Relaxed structures: P4/mmm TaRu(101) on Fm-3m Al(111)

5 cells of TaRu(101) on 10 of Al(111), with [1-2-1] along [2-31]; the film is strained by +1.6% and −2.5% in the plane and +0.7% along its normal. The learned potential PET-MAD placed the film on the substrate, for up to three pairs of terminations. DFT then relaxed up to 6 Å on each side of the interface, with the rest of the substrate held and the rest of the film rigid, and the same atoms of each slab alone.

The interface (60 Al, 30 Ru and 30 Ta atoms), relaxed in r2SCAN+rVV10:
120
Lattice="-1.4063 7.3076 0 -8.4381 -4.8717 0 0 0 38.4" pbc="T T F"
Al -8.44 -1.633 6.644
Al -5.627 -1.633 6.644
Al -7.034 0.803 6.644
Al -4.221 0.803 6.644
Al -1.408 0.803 6.644
Al -8.44 3.239 6.644
Al -5.627 3.239 6.644
Al -2.814 3.239 6.644
Al -4.221 5.675 6.644
Al -1.408 5.675 6.644
Al -8.437 -3.252 8.963
Al -7.03 -0.816 8.963
Al -4.217 -0.816 8.963
Al -8.437 1.62 8.963
Al -5.624 1.62 8.963
Al -2.811 1.62 8.963
Al -7.03 4.056 8.963
Al -4.217 4.056 8.963
Al -1.405 4.056 8.963
Al -2.811 6.492 8.963
Al -7.032 -2.436 11.259
Al -4.219 -2.436 11.259
Al -8.438 0 11.259
Al -5.625 0 11.259
Al -2.813 0 11.259
Al 0 0 11.259
Al -7.032 2.436 11.259
Al -4.219 2.436 11.259
Al -1.406 2.436 11.259
Al -2.813 4.872 11.259
Al -7.032 -4.06 13.556
Al -8.438 -1.624 13.556
Al -5.625 -1.624 13.556
Al -2.813 -1.624 13.556
Al -7.032 0.812 13.556
Al -4.219 0.812 13.556
Al -1.406 0.812 13.556
Al -5.625 3.248 13.556
Al -2.813 3.248 13.556
Al -1.406 5.684 13.556
Al -8.459 -3.263 15.879
Al -7.044 -0.842 15.929
Al -4.209 -0.81 15.885
Al -1.406 -0.759 15.907
Al -8.413 1.602 15.929
Al -5.592 1.609 15.931
Al -2.811 1.643 15.947
Al -7.06 4.028 15.873
Al -4.215 4.078 15.866
Al -1.387 4.124 15.879
Al -1.526 2.762 18.15
Al -5.714 4.7 18.075
Al -2.946 5.054 18.139
Al -7.174 -2.642 18.153
Al -5.455 -0.244 18.208
Al -6.901 2.335 18.221
Al -9.801 2.362 18.233
Al -8.171 0.027 18.334
Al -2.635 0.166 18.338
Al -4.231 2.391 18.297
Ru -6.331 -1.917 20.317
Ru -5.54 3.353 20.288
Ta -3.825 -1.361 20.419
Ru -3.415 1.218 20.521
Ta -0.562 1.794 20.469
Ta -2.937 3.761 20.471
Ru -2.602 6.476 20.488
Ta -6.239 0.755 20.602
Ta -8.323 2.526 20.591
Ru -8.82 -0.364 20.673
Ru -4.992 -0.549 22.624
Ru -4.126 4.847 22.555
Ta -7.556 -1.598 22.667
Ru -1.889 2.808 22.658
Ta -6.862 3.916 22.684
Ta -2.497 0.209 22.801
Ta -4.768 2.195 22.799
Ta -1.571 5.382 22.76
Ru -8.295 -4.206 22.865
Ru -7.441 1.122 22.91
Ta -4.086 -2.063 24.87
Ta -3.333 3.476 24.924
Ru -8.968 -0.607 24.983
Ta -6.287 -0.101 24.965
Ta -1.167 1.653 25.023
Ru -2.834 6.218 24.998
Ru -6.877 -2.72 25.116
Ru -3.781 0.704 25.143
Ta -8.66 2.012 25.063
Ru -6.072 2.581 25.159
Ru -8.446 -4.464 27.281
Ta -8.024 -1.784 27.281
Ru -5.352 -1.053 27.281
Ta -2.68 -0.323 27.281
Ru -7.602 0.895 27.281
Ta -4.93 1.626 27.281
Ru -2.258 2.357 27.281
Ta -7.18 3.575 27.281
Ru -4.508 4.306 27.281
Ta -1.836 5.036 27.281
Ru -7.053 -2.925 29.588
Ta -4.356 -2.181 29.57
Ta -6.606 -0.232 29.57
Ru -3.959 0.485 29.588
Ta -1.262 1.229 29.57
Ta -8.856 1.716 29.57
Ru -6.209 2.434 29.588
Ta -3.512 3.178 29.57
Ru -0.865 3.895 29.588
Ru -3.115 5.844 29.588
Ru -5.501 -1.221 31.624
Ru -0.157 0.24 31.624
Ru -7.751 0.727 31.624
Ru -2.407 2.189 31.624
Ru -4.657 4.138 31.624
Ta -8.161 -1.944 31.846
Ta -2.817 -0.483 31.846
Ta -5.067 1.466 31.846
Ta -7.317 3.415 31.846
Ta -1.973 4.876 31.846

The strained slab of P4/mmm TaRu(101) alone (30 Ru and 30 Ta atoms), relaxed in r2SCAN+rVV10:
60
Lattice="-1.4063 7.3076 0 -8.4381 -4.8717 0 0 0 25.6" pbc="T T F"
Ta -3.961 -1.781 7.144
Ta -6.211 0.167 7.144
Ta -0.869 1.63 7.143
Ta -8.462 2.116 7.144
Ta -3.116 3.577 7.143
Ru -6.639 -2.52 7.336
Ru -8.888 -0.571 7.332
Ru -3.545 0.889 7.335
Ru -5.795 2.838 7.334
Ru -2.701 6.249 7.334
Ru -8.181 -4.214 9.406
Ta -7.755 -1.536 9.402
Ru -5.087 -0.805 9.41
Ta -2.409 -0.075 9.402
Ru -7.337 1.145 9.411
Ta -4.659 1.874 9.402
Ru -1.994 2.607 9.409
Ta -6.909 3.822 9.402
Ru -4.242 4.556 9.411
Ta -1.566 5.284 9.401
Ru -6.627 -2.524 11.569
Ru -8.878 -0.575 11.571
Ru -3.537 0.882 11.572
Ru -5.788 2.83 11.572
Ru -2.691 6.243 11.572
Ta -3.986 -1.806 11.76
Ta -6.241 0.145 11.761
Ta -0.898 1.608 11.759
Ta -8.495 2.098 11.76
Ta -3.145 3.555 11.761
Ta -8.089 -1.954 13.966
Ru -5.417 -1.224 13.966
Ta -2.745 -0.493 13.966
Ru -0.073 0.238 13.966
Ru -7.668 0.725 13.966
Ta -4.995 1.456 13.966
Ru -2.324 2.187 13.966
Ta -7.246 3.405 13.966
Ru -4.574 4.135 13.966
Ta -1.902 4.866 13.966
Ru -7.118 -3.095 16.273
Ta -4.421 -2.351 16.256
Ta -6.671 -0.403 16.256
Ru -4.024 0.315 16.273
Ta -1.327 1.059 16.256
Ta -8.922 1.546 16.256
Ru -6.274 2.264 16.273
Ta -3.578 3.008 16.256
Ru -0.93 3.725 16.273
Ru -3.18 5.674 16.273
Ru -5.566 -1.392 18.309
Ru -0.222 0.07 18.309
Ru -7.816 0.557 18.309
Ru -2.472 2.019 18.309
Ru -4.722 3.967 18.309
Ta -8.226 -2.115 18.532
Ta -2.882 -0.653 18.532
Ta -5.132 1.296 18.532
Ta -7.382 3.244 18.532
Ta -2.038 4.706 18.532
